Relaxed structures: Fd-3m LuIr2(111) on P63/mcm Ta5N6(0001)

1 cell of LuIr2(111) on 1 of Ta5N6(0001), with [01-1] along [11-20]; the film is strained by −1.5% and −1.5% in the plane and +1.4% along its normal. The learned potential PET-MAD placed the film on the substrate, for up to three pairs of terminations. DFT then relaxed up to 6 Å on each side of the interface, with the rest of the substrate held and the rest of the film rigid, and the same atoms of each slab alone.

The interface (12 Ir, 6 Lu, 18 N and 15 Ta atoms), relaxed in r2SCAN+rVV10:
51
Lattice="5.175 0 0 -2.5875 4.4817 0 0 0 43.2" pbc="T T F"
Ta 2.588 1.488 7.58
N 1.764 0.04 8.495
N 4.256 1.503 8.492
N 1.747 2.931 8.487
Ta 0.806 1.477 9.842
Ta -1.711 3.041 9.844
Ta 0.904 4.438 9.843
N 1.746 0.013 11.163
N 4.288 1.503 11.164
N 1.727 2.959 11.164
Ta 2.589 1.491 12.431
Ta -0.003 2.984 12.415
N 3.413 0 13.708
N 0.881 1.526 13.708
N -1.706 2.956 13.708
Ta 1.676 0 15.046
Ta -0.838 1.451 15.046
Ta 1.75 3.03 15.046
N 3.413 0 16.384
N 0.881 1.526 16.384
N -1.706 2.956 16.384
Ta -0.004 2.986 17.641
Ta 2.585 1.494 17.654
N 1.758 0.006 18.882
N 4.289 1.522 18.883
N 1.712 2.958 18.881
Ta 0.823 1.46 20.227
Ta -1.737 3.042 20.226
Ta 0.913 4.469 20.226
N -0.892 1.559 21.544
N 1.685 2.936 21.543
N -0.795 4.477 21.542
Ta 2.584 1.498 22.661
Lu 0.001 2.989 23.167
Ir 1.25 0.737 24.84
Ir 3.92 0.705 24.827
Ir 2.617 3.035 24.836
Lu 0.009 2.989 26.446
Ir 2.601 1.494 26.962
Lu -2.567 4.479 27.615
Ir 2.604 0 29.136
Ir -1.271 2.236 29.127
Ir 1.314 2.242 29.136
Lu -2.568 4.473 30.775
Ir 0.017 2.984 31.306
Lu 2.608 1.488 31.864
Ir 0.017 1.483 33.45
Ir -1.264 3.737 33.481
Ir 1.33 3.729 33.451
Lu 2.609 1.489 35.115
Ir 0.026 0.001 35.575

The strained slab of Fd-3m LuIr2(111) alone (12 Ir and 6 Lu atoms), relaxed in r2SCAN+rVV10:
18
Lattice="5.175 0 0 -2.5875 4.4817 0 0 0 25.6" pbc="T T F"
Lu 0.033 2.967 6.781
Ir 1.312 0.713 8.102
Ir 2.613 2.991 8.11
Ir 3.94 0.721 8.178
Lu 0.012 2.982 9.836
Ir 2.588 1.492 10.237
Lu -2.572 4.473 10.847
Ir 2.587 0 12.422
Ir -1.287 2.236 12.414
Ir 1.298 2.242 12.422
Lu 2.59 4.473 14.062
Ir 0.001 2.984 14.592
Lu 2.591 1.488 15.15
Ir 0.001 1.483 16.736
Ir 1.313 3.729 16.737
Ir -1.281 3.737 16.767
Lu 2.593 1.489 18.401
Ir 0.01 0.001 18.861

The interface (12 Ir, 6 Lu, 18 N and 15 Ta atoms), relaxed in r2SCAN+rVV10:
51
Lattice="5.175 0 0 -2.5875 4.4817 0 0 0 40.96" pbc="T T F"
Ta 2.588 1.488 6.659
N 1.764 0.04 7.574
N 4.256 1.503 7.571
N 1.747 2.931 7.566
Ta 0.806 1.477 8.921
Ta -1.711 3.041 8.923
Ta 0.904 4.438 8.922
N 1.746 0.013 10.242
N 4.288 1.503 10.242
N 1.727 2.959 10.242
Ta 2.589 1.491 11.509
Ta -0.003 2.984 11.494
N 3.413 0 12.787
N 0.881 1.526 12.787
N -1.706 2.956 12.787
Ta 1.676 0 14.125
Ta -0.838 1.451 14.125
Ta 1.75 3.03 14.125
N 3.413 0 15.463
N 0.881 1.526 15.463
N -1.706 2.956 15.463
Ta 0.002 2.991 16.731
Ta 2.588 1.497 16.792
N 1.733 0.005 17.928
N 4.308 1.5 17.927
N 1.726 2.983 17.927
Ta 0.806 1.472 19.286
Ta -1.714 3.049 19.284
Ta 0.911 4.442 19.286
N 1.772 0.056 20.549
N 4.248 1.507 20.545
N 1.752 2.921 20.548
Ta 2.603 1.498 21.73
Ir 1.405 3.551 23.214
Ir -1.193 3.915 23.206
Ir -0.221 1.488 23.266
Lu 2.577 1.503 24.845
Ir -0.012 3.019 25.348
Lu 5.16 0.013 25.814
Ir 2.56 0.034 27.494
Ir 3.872 2.244 27.474
Ir 1.308 2.274 27.469
Lu -0.004 0.026 29.107
Ir 2.584 1.524 29.669
Lu -0.002 3.012 30.139
Ir 1.28 0.76 31.812
Ir 3.894 0.758 31.814
Ir 2.59 3.021 31.835
Lu -0.002 3.012 33.3
Ir -0.005 0.03 34.055
Lu 2.582 1.521 34.434

The strained slab of Fd-3m LuIr2(111) alone (12 Ir and 6 Lu atoms), relaxed in r2SCAN+rVV10:
18
Lattice="5.175 0 0 -2.5875 4.4817 0 0 0 25.6" pbc="T T F"
Ir -0.008 1.506 7.207
Ir -1.318 3.769 7.218
Ir 1.292 3.768 7.207
Lu 2.58 1.522 8.444
Ir -0.01 3.018 9.337
Lu -0.007 0.031 9.781
Ir 2.572 0.067 11.409
Ir -1.307 2.267 11.454
Ir 1.302 2.275 11.452
Lu -0.001 0.013 13.074
Ir 2.587 1.511 13.636
Lu 0 2.999 14.106
Ir 1.283 0.747 15.779
Ir 3.897 0.745 15.78
Ir 2.593 3.007 15.802
Lu 0.001 2.999 17.266
Ir -0.003 0.017 18.021
Lu 2.584 1.508 18.401

The interface (12 Ir, 6 Lu, 18 N and 15 Ta atoms), relaxed in r2SCAN+rVV10:
51
Lattice="5.175 0 0 -2.5875 4.4817 0 0 0 43.2" pbc="T T F"
Ta 2.588 1.488 7.488
N 1.764 0.04 8.403
N 4.256 1.503 8.4
N 1.747 2.931 8.395
Ta 0.806 1.477 9.751
Ta -1.711 3.041 9.752
Ta 0.904 4.438 9.751
N 1.746 0.013 11.071
N 4.288 1.503 11.072
N 1.727 2.959 11.072
Ta 2.589 1.491 12.339
Ta -0.003 2.984 12.323
N 3.413 0 13.616
N 0.881 1.526 13.616
N -1.706 2.956 13.616
Ta 1.676 0 14.954
Ta -0.838 1.451 14.954
Ta 1.75 3.03 14.954
N 3.413 0 16.292
N 0.881 1.526 16.292
N -1.706 2.956 16.292
Ta -0.001 2.991 17.548
Ta 2.588 1.496 17.593
N 1.747 0.01 18.773
N 4.292 1.512 18.773
N 1.72 2.967 18.769
Ta 0.804 1.472 20.119
Ta -1.72 3.05 20.118
Ta 0.91 4.446 20.119
N 1.772 0.015 21.425
N 4.279 1.535 21.428
N 1.706 2.946 21.427
Ta 2.585 1.5 22.432
Lu 0.006 2.979 24.343
Ir 2.588 1.498 24.893
Lu -2.569 4.458 25.62
Ir 1.311 2.22 27.12
Ir 3.893 2.2 27.117
Ir 0.01 4.448 27.068
Lu 2.589 4.472 28.813
Ir 0.001 2.986 29.258
Lu 2.596 1.485 29.847
Ir 1.304 3.724 31.45
Ir 0.006 1.5 31.467
Ir -1.276 3.733 31.461
Lu 2.599 1.486 33.094
Ir -2.582 4.477 33.582
Lu 0.013 2.979 34.395
Ir 1.328 0.749 35.699
Ir 3.881 0.747 35.707
Ir 2.605 2.961 35.698

The strained slab of Fd-3m LuIr2(111) alone (12 Ir and 6 Lu atoms), relaxed in r2SCAN+rVV10:
18
Lattice="5.175 0 0 -2.5875 4.4817 0 0 0 25.6" pbc="T T F"
Lu -0.009 2.971 7.138
Ir 2.602 1.513 7.575
Lu 2.584 4.452 8.341
Ir -0.011 4.441 9.72
Ir 1.301 2.192 9.817
Ir 3.846 2.196 9.839
Lu 2.581 4.473 11.518
Ir 0.005 2.993 11.938
Lu 2.587 1.495 12.539
Ir 1.295 3.734 14.142
Ir -0.002 1.51 14.16
Ir -1.285 3.743 14.153
Lu 2.59 1.496 15.787
Ir -0.003 0.005 16.274
Lu 0.005 2.989 17.087
Ir 1.319 0.759 18.392
Ir 3.873 0.757 18.4
Ir 2.596 2.971 18.39
